Relaxed surfaces of MnSnO3 (R3c)

Miller indices refer to the conventional cell with roughly a = 5.4 Å, c = 14.1 Å. A slab's termination, or an adsorbate's site, needn't be the most stable one. Unless it was free, the lattice is the bulk crystal's, which may come from another functional.

A (11-20) slab (6 Mn, 18 O and 6 Sn atoms), relaxed in r2SCAN:
30
Lattice="5.6233 0 0 0.4849 7.7641 0 0 0 21.8183" pbc="T T F"
O 1.394 1.17 7.24
O 3.726 5.895 7.476
O 5.173 3.626 7.559
Mn 3.091 3.945 8.108
Mn 3.134 7.703 8.065
Sn 5.497 1.765 8.273
Sn 5.481 5.515 8.356
O 5.531 7.511 8.822
O 3.516 2.035 8.997
O 1.605 4.9 9.216
O 4.44 4.858 10.002
O 0.69 2.045 10.113
O 2.701 7.469 10.186
Sn 2.594 1.682 10.84
Mn 0.537 7.736 10.795
Mn 0.295 3.854 11.023
Sn 2.837 5.564 10.978
O 2.458 3.587 11.632
O 0.933 5.927 11.706
O 4.198 0.976 11.816
O 1.363 1.017 12.602
O 3.759 5.918 12.821
O 5.289 3.629 12.997
Sn 5.238 1.633 13.462
Sn 5.74 5.648 13.546
Mn 2.849 0.063 13.71
Mn 2.892 3.821 13.753
O 3.483 2.013 14.342
O 5.415 7.508 14.26
O 1.638 5.054 14.578

A (11-20) slab with OH added as an adsorbate (1 H, 6 Mn, 19 O and 6 Sn atoms, net moment 1 μB), relaxed in r2SCAN with the first 17 atoms held:
32
Lattice="5.6233 0 0 0.4849 7.7641 0 0 0 21.8183" pbc="T T F"
O 1.394 1.17 5.99
O 3.726 5.895 6.226
O 5.173 3.626 6.309
Mn 3.134 7.703 6.815
Mn 3.091 3.945 6.858
Sn 5.497 1.765 7.023
Sn 5.481 5.515 7.106
O 5.531 7.511 7.572
O 3.516 2.035 7.747
O 1.605 4.9 7.966
O 4.44 4.858 8.752
O 0.69 2.045 8.863
O 2.701 7.469 8.936
Mn 0.537 7.736 9.545
Sn 2.594 1.682 9.59
Sn 2.837 5.564 9.728
Mn 0.295 3.854 9.773
O 2.421 3.584 10.431
O 0.912 5.937 10.448
O 4.264 1.046 10.589
O 1.46 0.938 11.366
O 3.722 6.146 11.498
O 5.252 3.669 11.695
Mn 3.03 0.173 12.284
Sn 5.358 1.707 12.313
Sn 5.654 5.636 12.25
Mn 2.381 3.504 12.746
O 5.259 7.509 12.948
O 3.453 1.857 13.016
O 1.532 5.124 13.353
O 0.912 2.216 13.858
H 0.426 2.713 14.526

A (11-20) slab with OH added as an adsorbate (1 H, 6 Mn, 19 O and 6 Sn atoms, net moment 1 μB), relaxed in r2SCAN with the first 17 atoms held:
32
Lattice="5.6233 0 0 0.4849 7.7641 0 0 0 21.8183" pbc="T T F"
O 1.394 1.17 5.99
O 3.726 5.895 6.226
O 5.173 3.626 6.309
Mn 3.134 7.703 6.815
Mn 3.091 3.945 6.858
Sn 5.497 1.765 7.023
Sn 5.481 5.515 7.106
O 5.531 7.511 7.572
O 3.516 2.035 7.747
O 1.605 4.9 7.966
O 4.44 4.858 8.752
O 0.69 2.045 8.863
O 2.701 7.469 8.936
Mn 0.537 7.736 9.545
Sn 2.594 1.682 9.59
Sn 2.837 5.564 9.728
Mn 0.295 3.854 9.773
O 2.534 3.574 10.529
O 0.934 5.91 10.48
O 4.207 0.973 10.553
O 1.38 0.973 11.314
O 3.837 5.984 11.428
O 5.45 3.563 11.695
Sn 5.276 1.616 12.183
Mn 2.883 0.033 12.333
Sn 5.687 5.583 12.367
Mn 3.007 3.877 12.542
O 3.483 2.106 12.968
O 5.404 7.525 13.011
O 1.81 5.126 13.163
O 4.364 4.699 13.782
H 3.881 5.32 14.342

A (11-20) slab (6 Mn, 18 O and 6 Sn atoms, net moment 0.1 μB), relaxed in r2SCAN with the first 17 atoms held:
30
Lattice="5.6233 0 0 0.4849 7.7641 0 0 0 21.8183" pbc="T T F"
O 1.394 1.17 5.99
O 3.726 5.895 6.226
O 5.173 3.626 6.309
Mn 3.134 7.703 6.815
Mn 3.091 3.945 6.858
Sn 5.497 1.765 7.023
Sn 5.481 5.515 7.106
O 5.531 7.511 7.572
O 3.516 2.035 7.747
O 1.605 4.9 7.966
O 4.44 4.858 8.752
O 0.69 2.045 8.863
O 2.701 7.469 8.936
Mn 0.537 7.736 9.545
Sn 2.594 1.682 9.59
Sn 2.837 5.564 9.728
Mn 0.295 3.854 9.773
O 2.366 3.591 10.429
O 0.904 5.93 10.443
O 4.304 1.108 10.621
O 1.535 0.901 11.292
O 3.703 6.188 11.473
O 5.009 3.772 11.651
Mn 3.077 0.185 12.227
Sn 5.627 5.639 12.24
Sn 5.404 1.815 12.399
Mn 2.357 3.407 12.603
O 5.275 7.491 12.971
O 3.395 1.852 13.064
O 1.483 4.912 13.281

A (11-20) slab (6 Mn, 18 O and 6 Sn atoms, net moment 2 μB), relaxed in HSE06+D4 with the first 17 atoms held:
30
Lattice="5.6233 0 0 0.4849 7.7641 0 0 0 21.8183" pbc="T T F"
O 1.394 1.17 5.99
O 3.726 5.895 6.226
O 5.173 3.626 6.309
Mn 3.134 7.703 6.815
Mn 3.091 3.945 6.858
Sn 5.497 1.765 7.023
Sn 5.481 5.515 7.106
O 5.531 7.511 7.572
O 3.516 2.035 7.747
O 1.605 4.9 7.966
O 4.44 4.858 8.752
O 0.69 2.045 8.863
O 2.701 7.469 8.936
Mn 0.537 7.736 9.545
Sn 2.594 1.682 9.59
Sn 2.837 5.564 9.728
Mn 0.295 3.854 9.773
O 2.413 3.588 10.361
O 0.918 5.908 10.44
O 4.286 1.099 10.603
O 1.517 0.885 11.299
O 3.718 6.122 11.47
O 5.03 3.736 11.736
Mn 3.068 0.165 12.22
Sn 5.716 5.614 12.253
Sn 5.397 1.72 12.386
Mn 2.853 3.703 12.455
O 5.26 7.439 12.94
O 3.392 1.803 13.016
O 1.573 4.933 13.262

A (11-20) slab with OH added as an adsorbate (1 H, 6 Mn, 19 O and 6 Sn atoms, net moment 1 μB), relaxed in HSE06+D4 with the first 17 atoms held:
32
Lattice="5.6233 0 0 0.4849 7.7641 0 0 0 21.8183" pbc="T T F"
O 1.394 1.17 5.99
O 3.726 5.895 6.226
O 5.173 3.626 6.309
Mn 3.134 7.703 6.815
Mn 3.091 3.945 6.858
Sn 5.497 1.765 7.023
Sn 5.481 5.515 7.106
O 5.531 7.511 7.572
O 3.516 2.035 7.747
O 1.605 4.9 7.966
O 4.44 4.858 8.752
O 0.69 2.045 8.863
O 2.701 7.469 8.936
Mn 0.537 7.736 9.545
Sn 2.594 1.682 9.59
Sn 2.837 5.564 9.728
Mn 0.295 3.854 9.773
O 2.435 3.582 10.4
O 0.927 5.933 10.443
O 4.257 1.062 10.573
O 1.465 0.948 11.354
O 3.733 6.143 11.476
O 5.253 3.668 11.699
Sn 5.662 5.635 12.225
Mn 3.042 0.172 12.253
Sn 5.352 1.705 12.288
Mn 2.37 3.492 12.709
O 5.263 7.504 12.898
O 3.465 1.837 13
O 1.52 5.132 13.332
O 0.905 2.187 13.826
H 0.442 2.676 14.51

A (11-20) slab with CO added as an adsorbate (1 C, 6 Mn, 19 O and 6 Sn atoms), relaxed in r2SCAN with the first 17 atoms held:
32
Lattice="5.6229 0 0 0.4845 7.7637 0 0 0 21.82" pbc="T T F"
O 1.395 1.171 5.991
O 3.725 5.894 6.226
O 5.172 3.625 6.309
Mn 3.134 7.703 6.816
Mn 3.09 3.944 6.859
Sn 5.497 1.765 7.024
Sn 5.48 5.514 7.107
O 5.53 7.511 7.572
O 3.516 2.035 7.748
O 1.605 4.899 7.967
O 4.44 4.858 8.753
O 0.69 2.045 8.863
O 2.7 7.468 8.937
Mn 0.537 7.735 9.546
Sn 2.594 1.682 9.591
Sn 2.836 5.563 9.729
Mn 0.295 3.853 9.774
O 2.451 3.591 10.383
O 4.215 1 10.538
O 0.927 5.93 10.457
O 1.375 1.034 11.366
O 3.727 5.92 11.589
O 5.269 3.634 11.733
Sn 5.223 1.63 12.188
Sn 5.7 5.649 12.274
Mn 2.873 3.823 12.489
Mn 2.776 0.074 12.629
O 5.418 7.511 13.014
O 3.497 2.034 13.11
O 1.575 5.021 13.345
C 2.371 7.148 14.539
O 2.046 6.954 15.6

A (11-20) slab (6 Mn, 18 O and 6 Sn atoms), relaxed in HSE06+D4 with the first 17 atoms held:
30
Lattice="5.6229 0 0 0.4845 7.7637 0 0 0 21.82" pbc="T T F"
O 1.395 1.171 5.991
O 3.725 5.894 6.226
O 5.172 3.625 6.309
Mn 3.134 7.703 6.816
Mn 3.09 3.944 6.859
Sn 5.497 1.765 7.024
Sn 5.48 5.514 7.107
O 5.53 7.511 7.572
O 3.516 2.035 7.748
O 1.605 4.899 7.967
O 4.44 4.858 8.753
O 0.69 2.045 8.863
O 2.7 7.468 8.937
Mn 0.537 7.735 9.546
Sn 2.594 1.682 9.591
Sn 2.836 5.563 9.729
Mn 0.295 3.853 9.774
O 2.473 3.585 10.354
O 4.192 0.996 10.548
O 0.951 5.926 10.452
O 1.364 1.052 11.352
O 3.781 5.912 11.541
O 5.311 3.624 11.76
Sn 5.23 1.635 12.18
Sn 5.749 5.651 12.27
Mn 2.846 0.056 12.453
Mn 2.879 3.803 12.48
O 5.438 7.508 12.958
O 3.51 1.992 13.093
O 1.631 5.077 13.309

A (11-20) slab with CO added as an adsorbate (1 C, 6 Mn, 19 O and 6 Sn atoms), relaxed in HSE06+D4 with the first 17 atoms held:
32
Lattice="5.6229 0 0 0.4845 7.7637 0 0 0 21.82" pbc="T T F"
O 1.395 1.171 5.991
O 3.725 5.894 6.226
O 5.172 3.625 6.309
Mn 3.134 7.703 6.816
Mn 3.09 3.944 6.859
Sn 5.497 1.765 7.024
Sn 5.48 5.514 7.107
O 5.53 7.511 7.572
O 3.516 2.035 7.748
O 1.605 4.899 7.967
O 4.44 4.858 8.753
O 0.69 2.045 8.863
O 2.7 7.468 8.937
Mn 0.537 7.735 9.546
Sn 2.594 1.682 9.591
Sn 2.836 5.563 9.729
Mn 0.295 3.853 9.774
O 2.466 3.589 10.355
O 4.2 1.002 10.534
O 0.947 5.928 10.455
O 1.371 1.068 11.358
O 3.748 5.914 11.562
O 5.287 3.629 11.739
Sn 5.22 1.633 12.161
Sn 5.709 5.646 12.248
Mn 2.856 3.802 12.469
Mn 2.795 0.071 12.565
O 5.444 7.506 12.965
O 3.526 2.018 13.108
O 1.559 5.03 13.332
C 2.35 7.128 14.519
O 2.011 6.942 15.57

A (0001) slab (6 Mn, 18 O and 6 Sn atoms, net moment 2 μB), relaxed in r2SCAN+rVV10+U with the first 10 atoms held:
30
Lattice="5.3838 0 0 -2.6919 4.6625 0 0 0 27.548" pbc="T T F"
Sn 0 3.108 11.808
O -0.688 1.455 12.784
O 1.776 3.339 12.784
O -1.088 4.531 12.784
Mn 2.692 1.554 13.405
Sn 0 0 14.143
O 3.608 0.231 15.118
O 1.088 1.422 15.118
O 3.38 3.009 15.118
Mn 0 3.108 15.74
Sn 0.116 0.019 7.062
O 1.991 3.096 8.146
O 1.953 0.007 8.162
O -0.829 1.616 8.182
Mn 0.094 3.132 8.967
Sn 2.781 1.589 9.26
O 0.916 1.845 10.312
O 0.687 4.53 10.347
O -1.623 2.952 10.487
Mn 0.018 0.005 11.07
Sn 2.717 1.555 16.507
O -0.812 1.739 17.346
O 1.789 3.114 17.484
O -0.81 4.585 17.484
Mn -2.6 4.579 18.559
Sn 0.066 3.039 18.752
O 0.813 1.359 19.592
O 1.181 4.498 19.614
O -1.627 3.158 19.769
Mn 2.783 1.473 19.977

A (11-20) slab (8 Mn, 24 O and 8 Sn atoms), relaxed in r2SCAN+rVV10+U:
40
Lattice="5.6085 0 0 0.4405 7.7619 0 0 0 24.5314" pbc="T T F"
O 1.568 1.839 7.365
O 3.692 6.182 7.413
O 4.828 3.631 7.587
Mn 2.734 3.511 7.988
Mn 2.317 0.018 8.071
Sn 5.463 1.851 8.337
Sn 5.305 5.545 8.303
O 0.431 7.507 8.594
O 3.575 1.836 9.142
O 1.487 4.814 9.131
O 4.441 4.986 10.033
O 0.708 1.994 10.164
O 2.701 7.425 10.223
Mn 0.494 7.679 10.818
Sn 2.626 1.587 10.946
Sn 2.737 5.518 10.889
Mn 0.26 3.841 10.991
O 2.484 3.542 11.553
O 0.898 5.858 11.798
O 4.252 0.936 11.969
O 1.448 0.936 12.563
O 3.702 5.858 12.733
O 5.288 3.543 12.979
Mn 3.064 3.842 13.541
Sn 5.43 1.587 13.585
Sn 5.541 5.518 13.642
Mn 3.298 7.68 13.713
O 5.506 7.425 14.308
O 3.513 1.995 14.367
O 1.636 4.985 14.499
O 0.77 1.836 15.389
O 4.291 4.815 15.401
O 3.235 7.507 15.937
Sn 2.658 1.852 16.194
Sn 2.501 5.546 16.229
Mn 5.121 0.018 16.46
Mn 5.538 3.511 16.543
O 2.023 3.631 16.945
O 0.889 6.182 17.119
O 4.372 1.84 17.167

A (11-23) slab (10 Mn, 30 O and 10 Sn atoms, net moment 2 μB), relaxed in r2SCAN+rVV10+U with the first 15 atoms held:
50
Lattice="5.6085 0 0 2.584 8.9598 0 0 0 25.5716" pbc="T T F"
O 4.142 8.27 10.753
O 2.438 2.669 10.902
Mn 5.814 3.176 11.436
Sn 5.566 0.012 11.804
O 3.702 0.687 12.515
Mn 3.01 5.602 12.602
O 5.242 6.335 12.664
O 0.898 1.462 12.887
O 4.363 3.698 12.861
Sn 2.762 2.438 12.97
O 1.558 4.163 13.085
O 2.438 7.522 13.234
Mn 5.814 8.028 13.768
Sn 5.566 4.865 14.136
O 3.702 5.539 14.847
Sn 5.123 8.366 7.105
O 0.695 0.023 7.904
O 1.151 3.126 8.141
O 1.935 5.564 8.1
Mn 5.805 4.852 8.188
O 3.517 0.82 8.268
Sn 5.317 1.714 8.409
O 4.288 3.602 8.386
O 5.003 6.646 8.509
Mn 2.755 7.236 9.037
Sn 2.6 4.105 9.433
Mn 3.008 0.732 10.311
O 6.283 4.788 10.269
O 5.23 1.508 10.385
O 3.464 5.585 10.541
O 6.933 7.821 10.49
Sn 5.33 6.549 10.657
Mn 0.53 1.437 14.907
O 2.658 2.254 15.048
O 6.498 6.302 15.222
O 4.344 8.585 15.207
O 4.61 0.082 15.328
Sn 2.75 7.284 15.276
O 5.508 3.327 15.445
Mn 3.312 4.096 16.365
Sn 3.117 0.774 16.505
O 2.463 7.068 17.276
O 1.27 1.378 17.444
Sn 5.847 3.183 17.439
Mn 6.349 6.188 17.417
O 4.071 2.234 17.568
O 1.734 4.502 17.581
O 4.882 5.011 17.661
O 5.537 8.029 17.725
Mn 3.611 8.391 18.094

A (11-23) slab (16 Mn, 48 O and 16 Sn atoms, net moment 2 μB), relaxed in r2SCAN+rVV10+U with the first 30 atoms held:
80
Lattice="5.6085 0 0 2.584 8.9598 0 0 0 32.5676" pbc="T T F"
O 0.898 1.462 12.887
O 4.363 3.698 12.861
Sn 2.762 2.438 12.97
O 1.558 4.163 13.085
O 2.438 7.522 13.234
Mn 5.814 8.028 13.768
Sn 5.566 4.865 14.136
O 3.702 5.539 14.847
Mn 6.034 1.495 14.934
O 2.658 2.228 14.996
O 6.507 6.314 15.219
O 4.363 8.55 15.193
Sn 2.762 7.291 15.302
O 4.583 0.055 15.417
O 5.462 3.414 15.566
Mn 3.23 3.921 16.1
Sn 2.982 0.757 16.468
O 1.118 1.432 17.179
Mn 6.034 6.347 17.266
O 2.658 7.081 17.328
O 1.779 4.443 17.525
O 3.922 2.207 17.551
Sn 5.787 3.184 17.634
O 4.583 4.908 17.749
O 5.462 8.267 17.898
Mn 3.23 8.773 18.432
Sn 2.982 5.61 18.8
O 6.727 6.285 19.511
Mn 3.45 2.24 19.598
O 5.682 2.973 19.66
Sn 5.123 8.389 7.099
O 0.701 0.056 7.9
O 1.149 3.154 8.12
O 1.927 5.598 8.095
Mn 5.799 4.872 8.176
O 3.531 0.832 8.265
Sn 5.324 1.742 8.427
O 4.287 3.626 8.363
O 4.991 6.655 8.499
Mn 2.746 7.271 9.026
Sn 2.599 4.133 9.406
Mn 2.996 0.737 10.292
O 6.272 4.794 10.271
O 5.243 1.532 10.404
O 6.915 7.83 10.489
O 3.453 5.591 10.551
Sn 5.314 6.553 10.645
O 4.109 8.269 10.698
O 2.456 2.686 10.834
Mn 5.854 3.196 11.494
Sn 5.557 0.001 11.806
O 3.678 0.679 12.49
Mn 3.016 5.595 12.613
O 5.224 6.349 12.665
O 4.798 0.355 19.821
O 3.949 7.057 19.846
O 1.992 0.8 20.043
Sn 5.805 8.054 20.018
O 2.873 4.144 20.202
Mn 6.227 4.67 20.795
Sn 6.002 1.492 21.123
O 4.127 2.143 21.839
Mn 3.536 7.013 21.862
O 5.675 7.856 22.072
O 1.316 2.927 22.219
Sn 3.176 3.902 22.249
O 4.759 5.22 22.215
O 2.008 5.667 22.32
O 2.93 8.902 22.424
Mn 3.753 0.74 23.389
Sn 6.136 6.365 23.515
O 2.898 3.684 24.254
Mn 1.175 2.813 24.409
Sn 3.267 8.762 24.422
O 4.298 6.963 24.455
O 2.167 1.126 24.593
O 5.32 1.632 24.643
O 7.102 7.819 24.57
O 5.973 4.652 24.719
Mn 4.04 5.01 25.073

A (11-20) slab (12 Mn, 36 O and 12 Sn atoms), relaxed in r2SCAN+rVV10+U with the first 22 atoms held:
60
Lattice="5.6085 0 0 0.4405 7.7619 0 0 0 29.9151" pbc="T T F"
O 4.142 1.049 12.008
O 1.338 1.049 12.524
O 3.702 5.922 12.696
O 5.242 3.609 12.924
Sn 5.346 1.692 13.612
Mn 3.01 3.871 13.612
Sn 5.566 5.573 13.612
Mn 3.23 7.752 13.612
O 5.462 7.49 14.3
O 3.482 2.041 14.528
O 1.558 4.93 14.699
O 4.363 4.93 15.216
O 0.678 2.041 15.387
O 2.658 7.49 15.616
Sn 2.542 1.692 16.304
Mn 5.814 3.871 16.304
Sn 2.762 5.573 16.304
Mn 6.034 7.752 16.304
O 2.438 3.609 16.991
O 0.898 5.922 17.22
O 4.142 1.049 17.391
O 1.338 1.049 17.908
O 1.522 1.916 7.354
O 3.656 6.273 7.4
O 4.783 3.714 7.568
Mn 2.689 3.595 7.972
Mn 2.266 0.094 8.078
Sn 5.411 1.931 8.316
Sn 5.269 5.632 8.288
O 5.991 7.592 8.605
O 3.526 1.933 9.138
O 1.451 4.897 9.126
O 4.409 5.064 10.012
O 0.65 2.08 10.141
O 2.661 7.511 10.226
Mn 5.606 0.033 10.853
Sn 2.557 1.692 10.93
Sn 2.723 5.598 10.894
Mn 0.226 3.927 10.962
O 2.434 3.632 11.58
O 0.892 5.955 11.811
O 3.696 5.955 18.104
O 5.238 3.632 18.335
Sn 5.361 1.692 18.985
Mn 3.031 3.927 18.953
Sn 5.527 5.598 19.021
Mn 2.802 0.033 19.063
O 5.465 7.511 19.689
O 3.454 2.08 19.774
O 1.605 5.065 19.903
O 0.721 1.933 20.777
O 4.255 4.896 20.789
O 3.186 7.592 21.31
Sn 2.606 1.931 21.599
Sn 2.464 5.632 21.627
Mn 5.071 0.094 21.837
Mn 5.493 3.595 21.943
O 1.979 3.714 22.347
O 0.852 6.272 22.515
O 4.327 1.916 22.561
